Relaxed point defects in TaHf2N3O2 (Cmcm)

Each is one defect in a periodic cell, named by the atoms that it adds and removes. Nearby atoms may have rearranged, and its site needn't be the most stable one. Unless it was free, the lattice is the bulk crystal's, which may come from another functional.

O in place of one Hf atom (Hf19N30O21Ta10, charge -5, atomic moments summing to 0.9 μB), loosely relaxed in r2SCAN:
80
Lattice="0 0 -10.2725 0 10.3469 0 10.1368 5.1735 0" pbc="T T T"
Hf 2.048 3.681 -9.607
Hf 6.129 3.674 -9.574
Hf 8.147 8.783 -9.602
Hf 0.007 8.867 -9.597
Hf 4.065 8.863 -9.566
N 0.041 3.116 -9.456
N 4.101 3.143 -9.442
N 2.034 8.33 -9.419
N 6.094 8.292 -9.435
N 8.139 13.432 -9.446
O 10.064 5.661 -9.151
O 6.101 5.645 -9.029
O 2.039 5.658 -9.006
O 4.121 10.841 -9.027
O 8.159 10.764 -9.03
N 2.113 2.561 -7.71
Ta 6.082 7.219 -7.653
N 8.104 7.641 -7.693
N 0.002 7.7 -7.704
N 4.044 7.805 -7.685
Ta 8.179 12.299 -7.719
N 6.156 12.953 -7.684
Ta 0.081 2.041 -7.612
Ta 4.101 2.098 -7.647
Ta 1.989 7.262 -7.64
O 0.366 0.426 -6.655
O 5.757 5.705 -6.371
O 8.054 10.74 -6.351
O 2.091 5.688 -6.339
O 4.111 10.863 -6.347
N 0.042 3.326 -6.153
N 4.119 3.173 -5.957
N 6.085 8.318 -5.956
N 8.175 13.228 -5.956
N 2.011 8.352 -5.934
Hf 2.029 3.659 -5.752
Hf 6.254 3.755 -5.785
Hf 8.184 8.754 -5.764
Hf 4.047 8.883 -5.792
Hf 10.017 14.305 -5.673
O 8.076 4.893 -5.601
Hf 2.03 6.718 -4.474
Hf 6.099 6.695 -4.448
Hf 8.144 11.796 -4.426
Hf 4.079 11.92 -4.444
N 2.127 2.156 -4.288
N 0.012 7.161 -4.283
N 4.051 7.293 -4.314
N 8.052 7.274 -4.268
N 6.132 12.453 -4.31
O 2.031 4.753 -3.891
O 4.088 9.919 -3.883
O 8.149 9.857 -3.884
O 5.946 4.728 -3.843
O 0.157 9.779 -3.812
Ta 1.961 3.137 -2.627
Ta 6.078 3.154 -2.558
Ta 0.041 8.304 -2.608
Ta 4.084 8.332 -2.555
Ta 8.232 8.267 -2.618
N 4.137 2.62 -2.526
N 2.053 7.758 -2.536
N 6.026 7.775 -2.532
N 8.134 12.929 -2.546
N 0.028 2.874 -2.403
O 2.13 4.725 -1.186
O 6.129 4.712 -1.2
O 0.029 9.849 -1.214
O 4.071 9.897 -1.209
O 8.055 9.862 -1.187
N 2.068 2.045 -0.827
N 0.027 7.2 -0.773
N 8.121 7.192 -0.826
N 4.059 7.258 -0.772
N 6.122 12.409 -0.787
Hf 0.038 1.497 -0.693
Hf 6.091 6.693 -0.663
Hf 8.148 11.825 -0.679
Hf 4.091 11.875 -0.654
Hf 2.042 6.676 -0.634

O in place of one Hf atom (Hf19N30O21Ta10, charge +1, atomic moments summing to 0.7 μB), loosely relaxed in r2SCAN:
80
Lattice="0 0 -10.2725 0 10.3469 0 10.1368 5.1735 0" pbc="T T T"
Hf 2.1 3.71 -9.639
Hf 6.095 3.68 -9.589
Hf 0.048 8.874 -9.565
Hf 4.084 8.863 -9.591
N 4.08 3.111 -9.456
N 0.03 3.205 -9.463
N 6.082 8.292 -9.455
Hf 8.068 8.888 -9.536
N 2.068 8.3 -9.417
N 8.143 13.508 -9.43
O 6.094 5.655 -9.056
O 4.099 10.82 -9.054
O 2.088 5.66 -9.017
O 8.135 10.866 -9.036
O 0.051 0.5 -8.936
Ta 0.103 2.18 -7.811
N 8.085 7.771 -7.765
N 2.08 2.485 -7.727
Ta 2.049 7.225 -7.672
Ta 6.093 7.176 -7.702
N 0.031 7.746 -7.662
N 4.1 7.747 -7.673
Ta 4.105 12.357 -7.7
Ta 8.175 12.427 -7.687
N 6.11 12.92 -7.701
O 6.102 5.596 -6.375
O 4.12 10.788 -6.373
O 8.081 10.84 -6.395
O 2.122 5.668 -6.342
N 0.038 3.338 -6.181
O 9.461 5.823 -6.115
Hf 8.191 8.911 -5.974
N 4.068 3.067 -5.942
N 6.162 8.189 -5.872
N 2.054 8.325 -5.925
N 8.135 13.429 -5.893
Hf 6.092 3.628 -5.798
Hf 2.013 3.656 -5.793
Hf 4.098 8.845 -5.8
Hf 0.026 8.831 -5.61
N 8.716 6.595 -5.385
Hf 2.038 6.634 -4.467
Hf 5.944 6.608 -4.45
Hf 4.085 11.819 -4.44
Hf 8.118 11.783 -4.443
N 2.061 2.101 -4.291
O 8.286 6.114 -4.312
N 0.014 7.171 -4.311
N 4.048 7.177 -4.289
N 6.112 12.334 -4.298
O 8.144 9.685 -4.006
O 5.981 4.639 -3.909
O 1.978 4.692 -3.9
O 4.084 9.837 -3.906
O 0.214 9.756 -3.846
N 6.235 7.707 -2.662
N 4.077 2.583 -2.583
Ta 1.895 3.127 -2.596
Ta 6.076 3.113 -2.563
N 2.063 7.797 -2.556
Ta 0.027 8.346 -2.581
N 8.137 12.945 -2.57
N 10.072 7.92 -2.496
Ta 4.004 8.31 -2.547
Ta 8.166 8.446 -2.383
O 2.065 4.722 -1.204
O 6.128 4.696 -1.231
O 4.076 9.868 -1.232
O 8.086 9.941 -1.221
O 10.111 15.061 -1.161
N 2.021 2.049 -0.837
N 0.044 7.25 -0.771
N 4.104 7.237 -0.842
N 6.097 12.412 -0.806
Hf 0.015 1.501 -0.686
Hf 6.118 6.66 -0.692
N 8.129 7.28 -0.744
Hf 4.059 11.854 -0.695
Hf 2.048 6.678 -0.638
Hf 8.154 11.937 -0.632

O in place of one Ta atom (Hf20N30O21Ta9, charge +1), loosely relaxed in r2SCAN:
80
Lattice="0 0 -10.2725 0 10.3469 0 10.1368 5.1735 0" pbc="T T T"
Hf 2.096 3.687 -9.63
Hf 6.131 3.695 -9.623
Hf 0 8.85 -9.592
Hf 4.019 8.844 -9.622
N 2.019 8.26 -9.463
N 6.022 8.294 -9.501
Hf 8.007 8.831 -9.533
N 4.08 3.14 -9.416
N 8.109 13.446 -9.443
O 0.014 0.384 -9.153
O 2.067 5.65 -9.068
O 6.062 5.653 -9.053
O 4.089 10.813 -9.056
O 8.063 10.819 -9.051
N 10.128 8.364 -8.92
O 0.324 2.603 -7.719
N 2.309 2.844 -7.729
Ta 2.034 7.187 -7.707
Ta 6.016 7.183 -7.705
N 0.011 7.666 -7.704
N 4.025 7.761 -7.705
N 7.86 7.893 -7.707
Ta 4.271 12.283 -7.701
Ta 8.187 12.346 -7.704
N 6.123 12.863 -7.703
N 10.124 8.369 -6.542
O 2.07 5.644 -6.352
O 6.058 5.652 -6.355
O 4.078 10.812 -6.354
O 8.065 10.819 -6.356
O 0.03 0.384 -6.253
N 4.089 3.133 -5.98
N 8.111 13.444 -5.964
N 2.017 8.255 -5.947
N 6.02 8.295 -5.908
Hf 8.003 8.828 -5.883
Hf 2.119 3.677 -5.802
Hf 6.131 3.694 -5.781
Hf 0.001 8.848 -5.817
Hf 4.014 8.842 -5.787
Hf 10.135 6.511 -4.567
Hf 2.017 6.664 -4.47
Hf 8.097 11.821 -4.464
N 1.979 2.081 -4.383
Hf 6.109 6.686 -4.438
N 8.174 7.267 -4.4
Hf 4.025 11.831 -4.427
N 4.059 7.209 -4.291
N 10.119 12.347 -4.293
N 6.048 12.41 -4.327
O 1.978 4.688 -3.908
O 6.106 4.698 -3.903
O 4.017 9.872 -3.902
O 8.141 9.865 -3.908
O 10.11 14.999 -3.854
N -0.001 2.606 -2.572
N 4.01 2.577 -2.569
Ta 1.912 3.137 -2.576
Ta 6.065 3.134 -2.567
N 2.026 7.812 -2.569
N 6.145 7.765 -2.571
Ta 4.02 8.288 -2.57
Ta 8.179 8.332 -2.571
N 8.056 12.944 -2.565
Ta 10.113 13.43 -2.565
O 1.974 4.697 -1.251
O 10.122 15.002 -1.279
O 6.1 4.697 -1.229
O 4.012 9.873 -1.237
O 8.137 9.867 -1.231
N 1.98 2.083 -0.766
N 4.061 7.212 -0.848
N 10.117 12.346 -0.842
N 6.041 12.415 -0.801
Hf 2.018 6.669 -0.672
Hf 6.11 6.686 -0.7
N 8.171 7.268 -0.745
Hf 4.019 11.83 -0.707
Hf 8.094 11.823 -0.672
Hf 10.133 6.521 -0.563

O in place of one Ta atom (Hf20N30O21Ta9, charge +3), loosely relaxed in r2SCAN:
80
Lattice="0 0 -10.2725 0 10.3469 0 10.1368 5.1735 0" pbc="T T T"
Hf 1.793 3.875 -9.821
Hf 6.215 3.699 -9.625
Hf 4.027 8.837 -9.598
Hf 10.135 14.064 -9.578
N 2.013 8.295 -9.46
N 6.017 8.284 -9.472
Hf 7.991 8.813 -9.482
N 8.118 13.462 -9.443
N 3.851 3.426 -9.349
O 0.053 0.447 -9.189
O 2.009 5.695 -9.093
O 4.052 10.889 -9.1
O 6.012 5.628 -9.043
O 8.05 10.82 -9.036
N 10.125 8.561 -8.771
N 3.121 2.96 -8.424
Ta 2.037 7.212 -7.701
Ta 6.045 7.156 -7.685
N 0.006 7.696 -7.702
N 4.011 7.76 -7.7
N 7.883 7.822 -7.679
Ta 8.222 12.33 -7.682
N 6.163 12.872 -7.73
O 0.517 2.964 -7.605
Ta 4.47 12.05 -7.545
N 0.01 3.303 -6.401
O 2.053 5.61 -6.399
O 8.045 10.807 -6.355
O 6.04 5.606 -6.342
O 4.315 10.68 -6.266
O 0.079 0.395 -6.25
N 4.014 2.993 -6.047
N 8.084 13.439 -5.952
N 1.999 8.228 -5.924
N 6.016 8.225 -5.889
Hf 7.98 8.807 -5.865
Hf 6.112 3.676 -5.759
Hf 10.117 14.027 -5.807
Hf 2.099 3.697 -5.73
Hf 4.028 8.725 -5.741
Hf 10.112 6.491 -4.55
Hf 1.981 6.668 -4.465
Hf 8.067 11.796 -4.459
N 1.97 2.05 -4.373
Hf 6.12 6.644 -4.427
N 8.166 7.251 -4.384
Hf 4.021 11.783 -4.379
N 4.05 7.146 -4.272
N 10.092 12.321 -4.288
N 6.026 12.385 -4.307
O 2.049 4.646 -3.977
O 6.07 4.659 -3.891
O 3.968 9.823 -3.881
O 8.096 9.848 -3.895
O 10.055 14.98 -3.855
N 3.987 2.547 -2.573
Ta 1.885 3.106 -2.604
Ta 6.06 3.119 -2.556
N 6.139 7.746 -2.559
N 2.009 7.806 -2.586
N 10.122 7.771 -2.578
Ta 4.025 8.25 -2.581
Ta 8.144 8.333 -2.558
Ta 10.065 13.403 -2.575
N 8.024 12.92 -2.545
O 1.852 4.769 -1.354
O 4.017 9.858 -1.258
O 10.089 14.977 -1.298
O 6.116 4.689 -1.219
O 8.142 9.854 -1.207
N 1.968 2.131 -0.769
N 4.056 7.233 -0.824
Hf 3.99 11.749 -0.801
N 10.092 12.362 -0.827
Hf 6.102 6.685 -0.676
Hf 2.002 6.764 -0.698
N 8.174 7.267 -0.718
Hf 8.084 11.803 -0.655
N 5.976 12.419 -0.745
Hf 10.107 6.475 -0.649

O in place of one Ta atom (Hf20N30O21Ta9, charge -1), loosely relaxed in r2SCAN:
80
Lattice="0 0 -10.2725 0 10.3469 0 10.1368 5.1735 0" pbc="T T T"
Hf 7.902 8.976 -9.752
Hf 6.098 3.669 -9.604
Hf 0.007 8.875 -9.6
Hf 3.997 8.863 -9.636
N 4.087 3.118 -9.504
Hf 2.093 3.62 -9.527
N 8.12 13.472 -9.462
N 2.031 8.257 -9.43
N 6.025 8.291 -9.397
O 10.124 5.587 -9.198
N 9.983 8.356 -9.248
O 6.078 5.642 -9.064
O 4.048 10.814 -9.053
O 8.055 10.861 -9.068
O 1.99 5.614 -9.038
O 9.602 7.805 -8.086
N 8.288 8.043 -7.802
N 2.207 2.702 -7.697
Ta 1.915 7.166 -7.692
Ta 5.85 7.161 -7.701
N 4.012 7.623 -7.702
Ta 4.022 12.39 -7.679
Ta 8.085 12.402 -7.693
N 10.124 12.865 -7.703
N 6.105 12.951 -7.709
O 2.041 5.636 -6.356
O 6.031 5.623 -6.372
O 4.048 10.801 -6.356
O 8.091 10.84 -6.372
O 10.087 5.58 -6.259
N 6.113 8.262 -6.064
N 2.045 8.279 -5.972
N 4.101 3.075 -5.892
N 8.115 13.453 -5.938
Hf 2.009 3.645 -5.843
Hf 6.081 3.656 -5.797
Hf 4.048 8.847 -5.785
Hf 0.006 8.889 -5.798
Hf 8.209 8.879 -5.782
N 0.017 3.277 -5.738
Hf 0.017 1.485 -4.621
Hf 2.048 6.634 -4.467
Hf 6.111 6.659 -4.482
Hf 4.053 11.849 -4.453
Hf 8.122 11.849 -4.465
N 2.036 2.022 -4.282
N 0.023 7.158 -4.308
N 4.082 7.225 -4.335
N 8.107 7.216 -4.312
N 6.095 12.385 -4.285
O 2.102 4.689 -3.876
O 6.096 4.702 -3.911
O 0.046 9.822 -3.869
O 4.095 9.846 -3.912
O 8.064 9.87 -3.904
Ta 1.972 3.131 -2.573
Ta 6.065 3.127 -2.576
N 2.069 7.749 -2.574
N 6.089 7.747 -2.563
Ta 0.022 8.275 -2.61
Ta 4.065 8.282 -2.578
Ta 8.174 8.298 -2.609
N 8.124 12.986 -2.58
N 4.053 2.615 -2.548
N 10.127 7.84 -2.549
O 0.029 9.835 -1.303
O 8.086 9.934 -1.292
O 1.995 4.677 -1.201
O 6.108 4.704 -1.24
O 4.055 9.858 -1.23
N 1.989 2.049 -0.776
N 0.025 7.206 -0.837
N 4.064 7.215 -0.809
N 8.12 7.276 -0.78
N 6.09 12.401 -0.832
Hf 2.023 6.633 -0.668
Hf 6.083 6.648 -0.695
Hf 4.052 11.859 -0.681
Hf 8.138 11.911 -0.699
Hf 0.006 1.361 -0.633

O in place of one Ta atom (Hf20N30O21Ta9, charge -3), loosely relaxed in r2SCAN:
80
Lattice="0 0 -10.2725 0 10.3469 0 10.1368 5.1735 0" pbc="T T T"
Hf 8.028 8.909 -9.659
Hf 6.088 3.675 -9.594
Hf 0.044 8.841 -9.621
Hf 4.029 8.854 -9.627
N 4.07 3.127 -9.492
Hf 2 3.601 -9.49
N 2.051 8.221 -9.457
N 6.032 8.276 -9.499
N 8.129 13.485 -9.458
N 10.011 8.324 -9.355
O 0.355 0.344 -9.239
O 6.131 5.659 -9.051
O 4.065 10.816 -9.052
O 8.037 10.862 -9.055
O 2.036 5.608 -9.028
O 9.18 7.367 -8.433
Ta 4.026 2.057 -7.678
N 2.212 2.685 -7.669
Ta 1.996 7.183 -7.696
Ta 6.018 7.22 -7.717
N 0.017 7.685 -7.708
N 4.068 7.72 -7.714
N 8.065 8.014 -7.692
Ta 8.112 12.415 -7.695
N 6.116 12.974 -7.702
O 2.059 5.646 -6.354
O 6.065 5.656 -6.379
O 4.062 10.818 -6.353
O 8.104 10.863 -6.357
O 10.054 5.569 -6.246
N 2.051 8.283 -5.971
N 6.104 8.293 -5.996
N 4.106 3.102 -5.888
N 8.124 13.471 -5.941
Hf 1.979 3.649 -5.836
Hf 6.088 3.68 -5.801
Hf 0.017 8.88 -5.795
Hf 4.065 8.853 -5.808
Hf 8.233 8.896 -5.775
N 0.016 3.283 -5.707
Hf 0.009 1.513 -4.625
Hf 2.041 6.645 -4.461
Hf 6.106 6.694 -4.485
Hf 4.057 11.87 -4.453
Hf 8.121 11.857 -4.454
N 2.04 2.028 -4.278
N 0.014 7.172 -4.308
N 4.065 7.233 -4.333
N 8.107 7.216 -4.292
N 6.098 12.407 -4.292
O 2.107 4.705 -3.861
O 6.097 4.719 -3.906
O 0.099 9.829 -3.863
O 4.079 9.867 -3.915
O 8.065 9.901 -3.864
Ta 1.945 3.128 -2.561
Ta 6.059 3.136 -2.566
N 2.043 7.766 -2.573
N 6.065 7.791 -2.58
Ta 0.006 8.295 -2.592
Ta 4.053 8.3 -2.58
Ta 8.155 8.296 -2.583
N 8.114 12.97 -2.567
N 4.07 2.617 -2.545
N 10.132 7.856 -2.541
O 9.999 15.007 -1.294
O 1.974 4.667 -1.188
O 6.071 4.704 -1.231
O 4.035 9.873 -1.237
O 8.075 9.902 -1.23
N 1.999 2.051 -0.797
N 0.019 7.181 -0.837
N 4.048 7.21 -0.843
N 8.097 7.226 -0.85
N 6.089 12.407 -0.817
Hf 2.03 6.621 -0.673
Hf 6.085 6.677 -0.703
Hf 4.045 11.872 -0.667
Hf 8.121 11.879 -0.678
Hf 10.132 6.592 -0.572

O in place of one Ta atom (Hf20N30O21Ta9, charge -5), loosely relaxed in r2SCAN:
80
Lattice="0 0 -10.2725 0 10.3469 0 10.1368 5.1735 0" pbc="T T T"
N 0.002 3.227 -9.714
Hf 1.95 3.619 -9.561
Hf 6.092 3.655 -9.62
Hf 0 8.82 -9.628
Hf 4.045 8.828 -9.621
Hf 8.186 8.791 -9.558
N 4.096 3.085 -9.53
N 2.027 8.237 -9.482
N 6.043 8.261 -9.528
N 8.113 13.41 -9.484
O 0.004 0.34 -9.184
O 2.049 5.617 -9.055
O 6.086 5.628 -9.068
O 4.055 10.801 -9.066
O 8.093 10.792 -9.055
Ta 4.021 2.053 -7.725
N 2.214 2.677 -7.718
Ta 2.052 7.18 -7.71
Ta 6.126 7.228 -7.727
N 0.004 7.629 -7.711
N 4.036 7.797 -7.723
N 7.932 7.848 -7.718
Ta 8.095 12.354 -7.708
N 6.109 12.975 -7.721
O 0.003 4.314 -6.494
O 6.084 5.635 -6.372
O 2.327 5.663 -6.378
O 4.056 10.809 -6.371
O 7.826 10.837 -6.38
O 0.007 0.322 -6.273
N 2.028 8.252 -5.958
N 8.114 13.426 -5.956
N 4.091 3.103 -5.911
Hf 2.002 3.648 -5.889
N 6.048 8.278 -5.914
Hf 8.139 8.819 -5.892
Hf 6.088 3.665 -5.822
Hf 0.002 8.811 -5.817
Hf 4.051 8.838 -5.822
N 0.003 3.108 -5.742
Hf 0.004 1.429 -4.642
Hf 2.039 6.621 -4.488
Hf 6.087 6.673 -4.483
Hf 4.057 11.848 -4.48
Hf 8.106 11.796 -4.487
N 2.043 1.986 -4.31
N 0.003 7.13 -4.324
N 4.046 7.207 -4.316
N 8.097 7.159 -4.313
N 6.096 12.381 -4.316
O 2.019 4.661 -3.936
O 6.083 4.683 -3.917
O 0.002 9.804 -3.877
O 8.114 9.833 -3.939
O 4.056 9.855 -3.917
N 4.086 2.6 -2.583
Ta 1.944 3.08 -2.586
Ta 6.067 3.105 -2.581
N 2.029 7.741 -2.584
N 6.057 7.774 -2.583
N 10.135 7.829 -2.581
Ta 4.053 8.277 -2.582
Ta 8.166 8.254 -2.586
N 8.113 12.912 -2.584
Ta 10.129 13.427 -2.578
O 2.095 4.661 -1.266
O 8.039 9.833 -1.265
O 10.133 14.951 -1.292
O 6.086 4.678 -1.25
O 4.05 9.851 -1.25
N 2.039 1.986 -0.865
N 0.003 7.118 -0.854
N 8.1 7.161 -0.863
N 4.04 7.191 -0.849
N 6.101 12.364 -0.849
Hf 2.029 6.608 -0.69
Hf 6.087 6.674 -0.686
Hf 4.057 11.848 -0.687
Hf 8.115 11.782 -0.69
Hf 0.003 1.478 -0.526

O in place of one Ta atom (Hf20N30O21Ta9, charge +2, atomic moments summing to 0.7 μB), loosely relaxed in r2SCAN:
80
Lattice="0 0 -10.2725 0 10.3469 0 10.1368 5.1735 0" pbc="T T T"
Hf 1.839 3.812 -9.8
Hf 6.161 3.69 -9.598
Hf 4.013 8.844 -9.603
Hf 10.122 14.042 -9.577
N 2.007 8.284 -9.457
N 5.999 8.282 -9.481
Hf 7.964 8.828 -9.519
N 8.095 13.461 -9.431
N 3.902 3.26 -9.341
O 0.023 0.41 -9.153
O 1.961 5.686 -9.099
O 4.03 10.851 -9.058
O 6.045 5.639 -9.041
N 10.089 8.419 -8.975
O 8.041 10.82 -9.032
N 3.059 3.116 -8.276
O 0.484 2.81 -7.79
Ta 2.039 7.204 -7.705
Ta 6.048 7.167 -7.695
N 4.013 7.754 -7.696
N 7.883 7.838 -7.705
Ta 8.204 12.339 -7.673
N 6.14 12.89 -7.698
N 10.134 12.858 -7.694
Ta 4.396 12.147 -7.577
N 0.097 3.336 -6.615
O 2.094 5.627 -6.39
O 6.045 5.619 -6.335
O 4.22 10.73 -6.293
O 8.058 10.806 -6.349
O 0.056 0.4 -6.227
N 4.068 3.013 -5.922
N 2.003 8.24 -5.929
N 6.038 8.263 -5.899
Hf 8.02 8.801 -5.901
N 8.09 13.434 -5.941
Hf 2.159 3.7 -5.765
Hf 4.031 8.767 -5.759
Hf 10.12 14.024 -5.807
Hf 6.11 3.678 -5.732
Hf 10.123 6.473 -4.513
Hf 1.995 6.675 -4.467
N 1.964 2.056 -4.38
Hf 6.121 6.661 -4.436
N 8.181 7.257 -4.404
Hf 4.039 11.801 -4.37
Hf 8.08 11.796 -4.448
N 4.058 7.169 -4.283
N 10.104 12.331 -4.284
N 6.051 12.373 -4.27
O 2.015 4.647 -3.991
O 6.087 4.674 -3.874
O 3.987 9.829 -3.884
O 8.133 9.844 -3.907
O 10.073 14.973 -3.838
N 3.987 2.562 -2.552
Ta 1.892 3.101 -2.606
N 2.016 7.803 -2.581
N 6.137 7.752 -2.569
N 10.117 7.774 -2.569
Ta 4.024 8.269 -2.578
Ta 8.151 8.331 -2.566
Ta 10.074 13.407 -2.555
Ta 6.061 3.115 -2.536
N 8.042 12.933 -2.534
O 1.938 4.744 -1.337
O 10.087 14.988 -1.277
O 6.085 4.685 -1.203
O 4.008 9.88 -1.236
O 8.123 9.864 -1.218
N 1.946 2.095 -0.785
N 4.051 7.231 -0.831
N 10.097 12.35 -0.822
Hf 2.008 6.736 -0.689
Hf 6.09 6.677 -0.683
N 8.146 7.266 -0.738
Hf 3.981 11.795 -0.729
N 5.992 12.416 -0.748
Hf 10.093 6.5 -0.585
Hf 8.077 11.815 -0.647

O in place of one Ta atom (Hf20N30O21Ta9, charge -2, atomic moments summing to 0.8 μB), loosely relaxed in r2SCAN:
80
Lattice="0 0 -10.2725 0 10.3469 0 10.1368 5.1735 0" pbc="T T T"
Hf 7.961 8.951 -9.719
Hf 6.089 3.673 -9.602
Hf 0.017 8.853 -9.613
Hf 4.013 8.86 -9.632
N 4.076 3.122 -9.503
Hf 2.048 3.611 -9.514
N 8.121 13.48 -9.464
N 2.038 8.248 -9.438
N 6.039 8.3 -9.43
N 9.988 8.303 -9.29
O 0.109 0.378 -9.206
O 6.094 5.65 -9.066
O 4.048 10.816 -9.053
O 8.028 10.87 -9.072
O 2.01 5.614 -9.035
O 9.568 7.665 -8.111
N 8.234 8.012 -7.784
N 2.206 2.698 -7.686
Ta 1.946 7.173 -7.694
Ta 5.925 7.189 -7.705
N 4.046 7.647 -7.71
Ta 4.019 12.397 -7.679
Ta 8.091 12.407 -7.698
N 10.134 12.855 -7.707
N 6.106 12.965 -7.71
O 2.041 5.64 -6.354
O 6.056 5.636 -6.377
O 4.051 10.806 -6.356
O 8.096 10.85 -6.372
O 10.058 5.573 -6.247
N 2.046 8.282 -5.977
N 6.11 8.278 -6.037
N 4.099 3.086 -5.892
N 8.117 13.459 -5.942
Hf 1.981 3.645 -5.834
Hf 6.082 3.665 -5.801
Hf 4.056 8.846 -5.796
Hf 0.008 8.884 -5.795
Hf 8.222 8.881 -5.797
N 0.013 3.288 -5.693
Hf 0.009 1.505 -4.621
Hf 2.046 6.636 -4.465
Hf 6.107 6.673 -4.485
Hf 8.12 11.847 -4.465
Hf 4.051 11.858 -4.455
N 2.037 2.021 -4.276
N 0.018 7.162 -4.31
N 4.073 7.229 -4.337
N 8.102 7.21 -4.304
N 6.095 12.393 -4.29
O 2.112 4.697 -3.865
O 6.09 4.708 -3.911
O 0.082 9.823 -3.867
O 4.087 9.854 -3.916
O 8.048 9.88 -3.896
Ta 1.957 3.128 -2.569
Ta 6.062 3.13 -2.575
N 2.057 7.752 -2.573
N 6.071 7.768 -2.574
Ta 0.016 8.284 -2.605
Ta 4.062 8.291 -2.581
Ta 8.163 8.298 -2.606
N 8.12 12.981 -2.579
N 4.058 2.617 -2.547
N 10.125 7.85 -2.542
O 8.105 9.924 -1.275
O 10.087 15.011 -1.299
O 1.98 4.673 -1.194
O 6.093 4.706 -1.242
O 4.047 9.865 -1.233
N 1.989 2.047 -0.786
N 0.023 7.193 -0.839
N 4.059 7.219 -0.819
N 8.102 7.255 -0.816
N 6.087 12.404 -0.829
Hf 2.027 6.629 -0.67
Hf 6.085 6.659 -0.7
Hf 4.046 11.866 -0.677
Hf 8.128 11.9 -0.695
Hf 10.127 6.563 -0.605

O in place of one Ta atom (Hf20N30O21Ta9, charge -4, atomic moments summing to 0.7 μB), loosely relaxed in r2SCAN:
80
Lattice="0 0 -10.2725 0 10.3469 0 10.1368 5.1735 0" pbc="T T T"
N 0.002 3.227 -9.695
Hf 1.954 3.617 -9.564
Hf 6.09 3.654 -9.623
Hf 0 8.823 -9.625
Hf 4.048 8.827 -9.625
Hf 8.184 8.789 -9.562
N 4.096 3.079 -9.53
N 2.029 8.238 -9.482
N 6.044 8.254 -9.528
N 8.111 13.41 -9.483
O 0.007 0.341 -9.176
O 2.044 5.616 -9.05
O 6.087 5.626 -9.067
O 4.056 10.799 -9.066
O 8.098 10.79 -9.051
N 2.218 2.681 -7.708
Ta 2.053 7.185 -7.718
Ta 6.112 7.218 -7.737
N 0.004 7.642 -7.708
N 4.041 7.789 -7.722
N 7.929 7.854 -7.708
Ta 4.036 12.388 -7.736
Ta 8.095 12.359 -7.715
N 6.106 12.966 -7.72
O 0.005 4.267 -6.518
O 6.079 5.636 -6.372
O 2.313 5.665 -6.372
O 4.061 10.81 -6.372
O 7.839 10.837 -6.375
O 10.135 5.553 -6.242
N 2.023 8.261 -5.963
N 8.118 13.434 -5.962
N 4.107 3.1 -5.907
Hf 2.094 3.649 -5.9
N 6.032 8.275 -5.91
Hf 8.045 8.82 -5.9
N 0.002 3.125 -5.834
Hf 6.101 3.669 -5.819
Hf 0.002 8.83 -5.828
Hf 4.038 8.842 -5.82
Hf 0.002 1.364 -4.552
Hf 2.034 6.631 -4.486
Hf 6.082 6.665 -4.473
Hf 4.062 11.84 -4.47
Hf 8.111 11.805 -4.485
N 2.033 2.001 -4.328
N 0.002 7.154 -4.334
N 4.045 7.204 -4.314
N 8.106 7.174 -4.329
N 6.097 12.378 -4.314
O 1.983 4.665 -3.944
O 6.094 4.681 -3.916
O 0.007 9.807 -3.863
O 8.151 9.837 -3.946
O 4.045 9.854 -3.916
N 4.077 2.602 -2.588
Ta 1.952 3.089 -2.585
Ta 6.07 3.102 -2.577
N 2.028 7.74 -2.58
N 6.065 7.775 -2.587
N 10.136 7.815 -2.604
Ta 4.048 8.275 -2.578
Ta 8.158 8.262 -2.583
N 8.114 12.913 -2.58
Ta 10.128 13.414 -2.555
O 2.097 4.66 -1.267
O 8.037 9.833 -1.266
O 10.131 14.95 -1.291
O 6.087 4.675 -1.249
O 4.049 9.848 -1.25
N 2.034 1.99 -0.868
N 0.003 7.112 -0.851
N 4.043 7.188 -0.851
N 8.104 7.165 -0.866
N 6.097 12.361 -0.852
Hf 2.034 6.605 -0.687
Hf 6.091 6.67 -0.689
Hf 4.052 11.844 -0.69
Hf 8.109 11.779 -0.685
Hf 0.003 1.477 -0.518
